Relaxed structures from a DFT study of Mo(CH3C(CH2)(CH3)N) adsorbed on Mo(111)

They can include metastable forms and reference structures, such as a clean host or a free molecule. Learned potentials proposed many of the starting structures, and made any amorphous part.

A slab (C4H8Mo85N), relaxed in rev-vdW-DF2 with the first 42 atoms held:
98
Lattice="11.7814 0 0 -5.8907 10.203 0 0 0 27.5" pbc="T T F"
Mo 9.257 0.486 6
Mo 1.683 1.943 6
Mo 5.891 3.401 6
Mo -1.683 4.859 6
Mo 2.525 6.316 6
Mo 6.732 7.774 6
Mo -0.841 9.231 6
Mo 6.732 0.972 6.909
Mo -0.841 2.429 6.909
Mo 3.366 3.887 6.909
Mo 7.574 5.344 6.909
Mo 0 6.802 6.909
Mo 4.208 8.26 6.909
Mo -3.366 9.717 6.909
Mo 0 0 7.818
Mo 4.208 1.458 7.818
Mo 8.415 2.915 7.818
Mo 0.842 4.373 7.818
Mo 5.049 5.83 7.818
Mo -2.525 7.288 7.818
Mo 1.683 8.745 7.818
Mo 9.257 0.486 8.727
Mo 1.683 1.943 8.727
Mo 5.891 3.401 8.727
Mo -1.683 4.859 8.727
Mo 2.525 6.316 8.727
Mo 6.732 7.774 8.727
Mo -0.841 9.231 8.727
Mo 6.732 0.972 9.636
Mo -0.841 2.429 9.636
Mo 3.366 3.887 9.636
Mo 7.574 5.344 9.636
Mo 0 6.802 9.636
Mo 4.208 8.26 9.636
Mo -3.366 9.717 9.636
Mo 0 0 10.545
Mo 4.208 1.458 10.545
Mo 8.415 2.915 10.545
Mo 0.842 4.373 10.545
Mo 5.049 5.83 10.545
Mo -2.525 7.288 10.545
Mo 1.683 8.745 10.545
Mo -1.691 4.856 11.438
Mo 9.259 0.49 11.469
Mo 1.679 1.942 11.473
Mo 5.89 3.404 11.466
Mo 2.529 6.314 11.459
Mo 6.738 7.774 11.466
Mo -0.845 9.231 11.463
Mo 6.72 0.97 12.39
Mo -0.831 2.426 12.371
Mo 3.363 3.882 12.393
Mo 7.57 5.334 12.396
Mo 0.004 6.798 12.375
Mo 4.212 8.259 12.388
Mo -3.375 9.717 12.402
Mo 11.77 0.012 13.299
Mo 4.195 1.458 13.288
Mo 8.419 2.906 13.307
Mo 0.833 4.362 13.291
Mo 5.06 5.839 13.297
Mo -2.524 7.281 13.315
Mo 1.676 8.73 13.286
Mo 9.235 0.491 14.238
Mo -1.681 4.852 14.173
Mo 1.656 1.959 14.292
Mo 5.856 3.4 14.266
Mo 2.524 6.297 14.252
Mo 6.729 7.788 14.271
Mo -0.855 9.239 14.263
Mo 6.712 0.955 15.009
Mo 3.366 3.895 15.03
Mo 0.019 6.824 15.044
Mo 4.198 8.272 15.012
Mo -3.385 9.728 15.034
Mo -0.86 2.391 15.106
Mo 7.554 5.34 15.069
Mo 4.194 1.456 15.739
Mo 8.317 2.879 15.841
Mo 5.049 5.85 15.764
Mo -2.508 7.286 15.821
Mo 1.676 8.722 15.753
Mo 5.889 10.125 15.802
Mo 0.915 4.48 15.89
Mo -1.552 4.824 16.609
N 10.029 2.769 16.977
H 0.528 1.304 17.598
H 1.042 3.515 17.866
C 0.008 3.921 18.057
C -0.976 2.729 18.244
H 10.777 0.548 18.272
C -0.272 1.372 18.374
H 0.104 4.578 18.935
H 0.24 1.262 19.343
H 9.352 3.929 19.339
C 9.861 2.954 19.429
H 9.088 2.172 19.456
H -1.366 2.943 20.38

A slab (C4H8Mo85N), relaxed in rev-vdW-DF2 with the first 42 atoms held:
98
Lattice="11.7814 0 0 -5.8907 10.203 0 0 0 27.5" pbc="T T F"
Mo 9.257 0.486 6
Mo 1.683 1.943 6
Mo 5.891 3.401 6
Mo -1.683 4.859 6
Mo 2.525 6.316 6
Mo 6.732 7.774 6
Mo -0.841 9.231 6
Mo 6.732 0.972 6.909
Mo -0.841 2.429 6.909
Mo 3.366 3.887 6.909
Mo 7.574 5.344 6.909
Mo 0 6.802 6.909
Mo 4.208 8.26 6.909
Mo -3.366 9.717 6.909
Mo 0 0 7.818
Mo 4.208 1.458 7.818
Mo 8.415 2.915 7.818
Mo 0.842 4.373 7.818
Mo 5.049 5.83 7.818
Mo -2.525 7.288 7.818
Mo 1.683 8.745 7.818
Mo 9.257 0.486 8.727
Mo 1.683 1.943 8.727
Mo 5.891 3.401 8.727
Mo -1.683 4.859 8.727
Mo 2.525 6.316 8.727
Mo 6.732 7.774 8.727
Mo -0.841 9.231 8.727
Mo 6.732 0.972 9.636
Mo -0.841 2.429 9.636
Mo 3.366 3.887 9.636
Mo 7.574 5.344 9.636
Mo 0 6.802 9.636
Mo 4.208 8.26 9.636
Mo -3.366 9.717 9.636
Mo 0 0 10.545
Mo 4.208 1.458 10.545
Mo 8.415 2.915 10.545
Mo 0.842 4.373 10.545
Mo 5.049 5.83 10.545
Mo -2.525 7.288 10.545
Mo 1.683 8.745 10.545
Mo 6.732 7.764 11.438
Mo 9.258 0.487 11.46
Mo 1.681 1.941 11.462
Mo 5.889 3.41 11.476
Mo -1.688 4.856 11.478
Mo 2.528 6.317 11.466
Mo -0.845 9.226 11.462
Mo 6.733 0.978 12.381
Mo -0.847 2.433 12.392
Mo 3.362 3.88 12.394
Mo 7.57 5.344 12.406
Mo -0.002 6.798 12.39
Mo 4.205 8.249 12.375
Mo -3.364 9.71 12.389
Mo 4.201 1.441 13.292
Mo 8.401 2.928 13.299
Mo 0.84 4.369 13.291
Mo 5.065 5.832 13.321
Mo -2.54 7.264 13.311
Mo 1.686 8.75 13.28
Mo 5.885 10.195 13.297
Mo 9.261 0.487 14.237
Mo 6.738 7.765 14.189
Mo -0.827 9.231 14.243
Mo 1.688 1.956 14.254
Mo 5.868 3.417 14.257
Mo -1.701 4.855 14.287
Mo 2.521 6.311 14.268
Mo 6.734 0.977 15.005
Mo -0.855 2.424 15.016
Mo 3.35 3.854 15.027
Mo 0.009 6.809 15.01
Mo 4.152 8.284 15.049
Mo -3.365 9.73 15.061
Mo 7.624 5.244 15.303
Mo 0.844 4.369 15.737
Mo 11.726 0.013 15.818
Mo 4.198 1.43 15.758
Mo 8.407 2.842 15.8
Mo 4.931 5.89 15.807
Mo -2.418 7.355 15.839
Mo 1.674 8.764 15.758
Mo 6.673 7.789 16.595
N -3.707 6.436 17.141
C 7.421 4.198 17.464
H 6.318 4.226 17.555
H -1.688 4.716 17.841
H 7.701 3.229 17.954
C 8.057 5.391 18.196
C -2.303 5.09 18.675
H 6.174 6.111 19.026
H -1.83 6.001 19.073
C 7.196 5.869 19.37
H -2.322 4.328 19.47
H 7.632 6.769 19.832
H 7.116 5.083 20.137

A slab (C4H8Mo85N), relaxed in rev-vdW-DF2 with the first 42 atoms held:
98
Lattice="11.7814 0 0 -5.8907 10.203 0 0 0 27.5" pbc="T T F"
Mo 9.257 0.486 6
Mo 1.683 1.943 6
Mo 5.891 3.401 6
Mo -1.683 4.859 6
Mo 2.525 6.316 6
Mo 6.732 7.774 6
Mo -0.841 9.231 6
Mo 6.732 0.972 6.909
Mo -0.841 2.429 6.909
Mo 3.366 3.887 6.909
Mo 7.574 5.344 6.909
Mo 0 6.802 6.909
Mo 4.208 8.26 6.909
Mo -3.366 9.717 6.909
Mo 0 0 7.818
Mo 4.208 1.458 7.818
Mo 8.415 2.915 7.818
Mo 0.842 4.373 7.818
Mo 5.049 5.83 7.818
Mo -2.525 7.288 7.818
Mo 1.683 8.745 7.818
Mo 9.257 0.486 8.727
Mo 1.683 1.943 8.727
Mo 5.891 3.401 8.727
Mo -1.683 4.859 8.727
Mo 2.525 6.316 8.727
Mo 6.732 7.774 8.727
Mo -0.841 9.231 8.727
Mo 6.732 0.972 9.636
Mo -0.841 2.429 9.636
Mo 3.366 3.887 9.636
Mo 7.574 5.344 9.636
Mo 0 6.802 9.636
Mo 4.208 8.26 9.636
Mo -3.366 9.717 9.636
Mo 0 0 10.545
Mo 4.208 1.458 10.545
Mo 8.415 2.915 10.545
Mo 0.842 4.373 10.545
Mo 5.049 5.83 10.545
Mo -2.525 7.288 10.545
Mo 1.683 8.745 10.545
Mo 6.736 7.782 11.439
Mo 9.256 0.494 11.465
Mo 1.681 1.941 11.469
Mo 5.895 3.411 11.463
Mo -1.685 4.861 11.47
Mo 2.525 6.316 11.466
Mo -0.842 9.228 11.464
Mo 6.723 0.974 12.393
Mo -0.842 2.429 12.397
Mo 3.365 3.876 12.4
Mo 7.58 5.345 12.4
Mo 0.004 6.793 12.389
Mo 4.2 8.257 12.38
Mo -3.371 9.726 12.382
Mo 4.202 1.449 13.258
Mo 8.397 2.921 13.3
Mo 0.85 4.367 13.289
Mo 5.046 5.835 13.312
Mo -2.524 7.305 13.297
Mo 1.687 8.757 13.291
Mo -5.886 10.197 13.304
Mo 6.737 7.778 14.182
Mo -0.845 9.23 14.238
Mo 9.262 0.5 14.266
Mo 1.704 1.932 14.283
Mo 5.87 3.392 14.255
Mo -1.679 4.833 14.271
Mo 2.515 6.306 14.259
Mo 6.697 0.97 15.018
Mo -0.846 2.447 15.026
Mo 3.375 3.863 15.032
Mo 0.011 6.798 15.004
Mo 4.151 8.252 15.046
Mo 7.568 5.334 15.071
Mo -3.303 9.745 15.151
Mo 0.826 4.372 15.739
Mo 8.391 2.915 15.761
Mo 5.007 5.851 15.822
Mo -2.457 7.246 15.817
Mo 1.687 8.76 15.757
Mo 5.779 10.198 15.798
Mo 4.196 1.423 15.881
Mo 6.73 7.875 16.591
N -3.24 8.716 17.066
C 3.614 0.66 17.825
H 2.795 1.382 18.033
H -0.667 8.666 17.991
C -2.684 9.44 18.247
H 4.499 1.002 18.408
C -1.461 8.665 18.756
H -1.728 7.619 18.979
H -4.665 9.995 18.963
C -3.765 9.476 19.337
H -4.051 8.455 19.644
H -1.065 9.127 19.674
H -3.406 10.017 20.225

A slab (C4H8Mo85N), relaxed in rev-vdW-DF2 with the first 42 atoms held:
98
Lattice="11.7814 0 0 -5.8907 10.203 0 0 0 27.5" pbc="T T F"
Mo 9.257 0.486 6
Mo 1.683 1.943 6
Mo 5.891 3.401 6
Mo -1.683 4.859 6
Mo 2.525 6.316 6
Mo 6.732 7.774 6
Mo -0.841 9.231 6
Mo 6.732 0.972 6.909
Mo -0.841 2.429 6.909
Mo 3.366 3.887 6.909
Mo 7.574 5.344 6.909
Mo 0 6.802 6.909
Mo 4.208 8.26 6.909
Mo -3.366 9.717 6.909
Mo 0 0 7.818
Mo 4.208 1.458 7.818
Mo 8.415 2.915 7.818
Mo 0.842 4.373 7.818
Mo 5.049 5.83 7.818
Mo -2.525 7.288 7.818
Mo 1.683 8.745 7.818
Mo 9.257 0.486 8.727
Mo 1.683 1.943 8.727
Mo 5.891 3.401 8.727
Mo -1.683 4.859 8.727
Mo 2.525 6.316 8.727
Mo 6.732 7.774 8.727
Mo -0.841 9.231 8.727
Mo 6.732 0.972 9.636
Mo -0.841 2.429 9.636
Mo 3.366 3.887 9.636
Mo 7.574 5.344 9.636
Mo 0 6.802 9.636
Mo 4.208 8.26 9.636
Mo -3.366 9.717 9.636
Mo 0 0 10.545
Mo 4.208 1.458 10.545
Mo 8.415 2.915 10.545
Mo 0.842 4.373 10.545
Mo 5.049 5.83 10.545
Mo -2.525 7.288 10.545
Mo 1.683 8.745 10.545
Mo 6.731 7.769 11.439
Mo 9.26 0.484 11.462
Mo 1.68 1.936 11.466
Mo 5.883 3.404 11.471
Mo -1.681 4.86 11.469
Mo 2.525 6.315 11.464
Mo -0.841 9.229 11.465
Mo 6.731 0.978 12.394
Mo -0.849 2.423 12.397
Mo 3.361 3.875 12.399
Mo 7.57 5.327 12.382
Mo 0.004 6.799 12.389
Mo 4.199 8.256 12.379
Mo -3.367 9.708 12.399
Mo 4.202 1.436 13.3
Mo 8.399 2.919 13.257
Mo 0.84 4.36 13.292
Mo 5.055 5.826 13.305
Mo -2.532 7.269 13.299
Mo 1.683 8.755 13.287
Mo 5.883 10.194 13.316
Mo -1.691 4.831 14.244
Mo 6.733 7.757 14.179
Mo 9.244 0.513 14.258
Mo 1.689 1.943 14.265
Mo 5.891 3.408 14.286
Mo 2.521 6.31 14.262
Mo -0.835 9.225 14.255
Mo 6.742 0.989 15.024
Mo -0.875 2.435 15.029
Mo 3.347 3.856 15.026
Mo 0.01 6.797 15.001
Mo 4.151 8.285 15.044
Mo 7.61 5.285 15.147
Mo -3.37 9.712 15.076
Mo 0.841 4.362 15.739
Mo 4.197 1.431 15.763
Mo 4.938 5.872 15.798
Mo -2.448 7.29 15.819
Mo 1.672 8.761 15.758
Mo 5.839 10.189 15.819
Mo 8.39 2.943 15.886
Mo 6.691 7.67 16.587
N 8.057 6.215 17.066
C 8.14 3.864 17.83
H 7.113 3.499 18.049
H -1.323 5.294 17.995
C 8.299 5.338 18.249
H 8.839 3.216 18.407
C -2.059 5.596 18.758
H 6.253 5.57 18.962
H -1.912 6.666 18.979
C 7.282 5.715 19.336
H 7.401 6.769 19.64
H -1.866 5.021 19.677
H 7.411 5.082 20.227

A slab (C4H8Mo85N), relaxed in rev-vdW-DF2 with the first 42 atoms held:
98
Lattice="11.7814 0 0 -5.8907 10.203 0 0 0 27.5" pbc="T T F"
Mo 9.257 0.486 6
Mo 1.683 1.943 6
Mo 5.891 3.401 6
Mo -1.683 4.859 6
Mo 2.525 6.316 6
Mo 6.732 7.774 6
Mo -0.841 9.231 6
Mo 6.732 0.972 6.909
Mo -0.841 2.429 6.909
Mo 3.366 3.887 6.909
Mo 7.574 5.344 6.909
Mo 0 6.802 6.909
Mo 4.208 8.26 6.909
Mo -3.366 9.717 6.909
Mo 0 0 7.818
Mo 4.208 1.458 7.818
Mo 8.415 2.915 7.818
Mo 0.842 4.373 7.818
Mo 5.049 5.83 7.818
Mo -2.525 7.288 7.818
Mo 1.683 8.745 7.818
Mo 9.257 0.486 8.727
Mo 1.683 1.943 8.727
Mo 5.891 3.401 8.727
Mo -1.683 4.859 8.727
Mo 2.525 6.316 8.727
Mo 6.732 7.774 8.727
Mo -0.841 9.231 8.727
Mo 6.732 0.972 9.636
Mo -0.841 2.429 9.636
Mo 3.366 3.887 9.636
Mo 7.574 5.344 9.636
Mo 0 6.802 9.636
Mo 4.208 8.26 9.636
Mo -3.366 9.717 9.636
Mo 0 0 10.545
Mo 4.208 1.458 10.545
Mo 8.415 2.915 10.545
Mo 0.842 4.373 10.545
Mo 5.049 5.83 10.545
Mo -2.525 7.288 10.545
Mo 1.683 8.745 10.545
Mo 6.729 7.778 11.437
Mo 9.259 0.489 11.464
Mo 1.686 1.944 11.475
Mo 5.889 3.406 11.465
Mo -1.682 4.861 11.472
Mo 2.523 6.315 11.471
Mo -0.843 9.234 11.466
Mo 6.728 0.97 12.38
Mo -0.837 2.428 12.394
Mo 3.361 3.878 12.403
Mo 7.578 5.342 12.393
Mo 0.014 6.786 12.392
Mo 4.194 8.255 12.375
Mo -3.375 9.723 12.378
Mo 4.194 1.442 13.308
Mo 8.4 2.917 13.293
Mo 0.843 4.381 13.306
Mo 5.043 5.838 13.317
Mo -2.527 7.3 13.267
Mo 1.68 8.741 13.299
Mo 5.893 10.193 13.301
Mo 6.731 7.775 14.177
Mo -0.851 9.214 14.197
Mo 9.262 0.494 14.259
Mo 1.693 1.923 14.301
Mo 5.868 3.403 14.253
Mo -1.675 4.833 14.266
Mo 2.504 6.303 14.277
Mo 6.725 0.971 15.002
Mo -0.853 2.441 15.024
Mo 3.368 3.873 15.04
Mo 4.146 8.251 15.049
Mo 7.558 5.315 15.06
Mo -0.001 6.795 15.09
Mo -3.315 9.724 15.147
Mo 4.276 1.499 15.807
Mo 8.394 2.904 15.76
Mo 0.855 4.319 15.757
Mo 5.032 5.888 15.834
Mo -2.466 7.238 15.788
Mo 1.715 8.799 15.773
Mo 5.788 10.182 15.803
Mo 6.774 7.901 16.606
N -3.161 8.653 17.109
H 5.041 0.035 17.364
C -0.993 7.553 17.491
H 0.032 7.982 17.562
H -0.978 6.621 18.081
C -2.04 8.577 18.088
C -1.435 9.966 18.28
H 3.663 0.503 18.488
H -0.706 9.986 19.105
H -3.05 7.069 19.281
C -2.592 8.061 19.421
H -3.361 8.75 19.802
H -1.79 7.971 20.17
